Relaxed structures: Na4AsBr

Biaxial strain was applied to Na4AsBr in the (001) plane. Positive strain is tensile. The atoms and the rest of the lattice relaxed, so that the only stress is the imposed one.

Na4AsBr (I4/mmm), relaxed in PBE (VASP):
{"group": "I4/mmm", "cell": {"a": 6.684, "c": 7.792}, "sites": [["As", "2b", 0, 0, 0.5], ["Br", "2a", 0, 0, 0], ["Na", "8f", 0.25, 0.25, 0.25]]}

Na4AsBr (I4/mmm), -1% biaxial strain in the (001) plane, relaxed in PBE (VASP):
{"group": "I4/mmm", "cell": {"a": 6.617, "c": 7.807}, "sites": [["As", "2b", 0, 0, 0.5], ["Br", "2a", 0, 0, 0], ["Na", "8f", 0.25, 0.25, 0.25]]}

Na4AsBr (I4/mmm), -2% biaxial strain in the (001) plane, relaxed in PBE (VASP):
{"group": "I4/mmm", "cell": {"a": 6.55, "c": 7.825}, "sites": [["As", "2b", 0, 0, 0.5], ["Br", "2a", 0, 0, 0], ["Na", "8f", 0.25, 0.25, 0.25]]}

Na4AsBr (I4/mmm), -3% biaxial strain in the (001) plane, relaxed in PBE (VASP):
{"group": "I4/mmm", "cell": {"a": 6.483, "c": 7.847}, "sites": [["As", "2b", 0, 0, 0.5], ["Br", "2a", 0, 0, 0], ["Na", "8f", 0.25, 0.25, 0.25]]}

Na4AsBr (I4/mmm), -3% biaxial strain in the (001) plane, other dimensions held, relaxed in PBE (VASP):
{"group": "I4/mmm", "cell": {"a": 6.483, "c": 7.792}, "sites": [["As", "2b", 0, 0, 0.5], ["Br", "2a", 0, 0, 0], ["Na", "8f", 0.25, 0.25, 0.25]]}
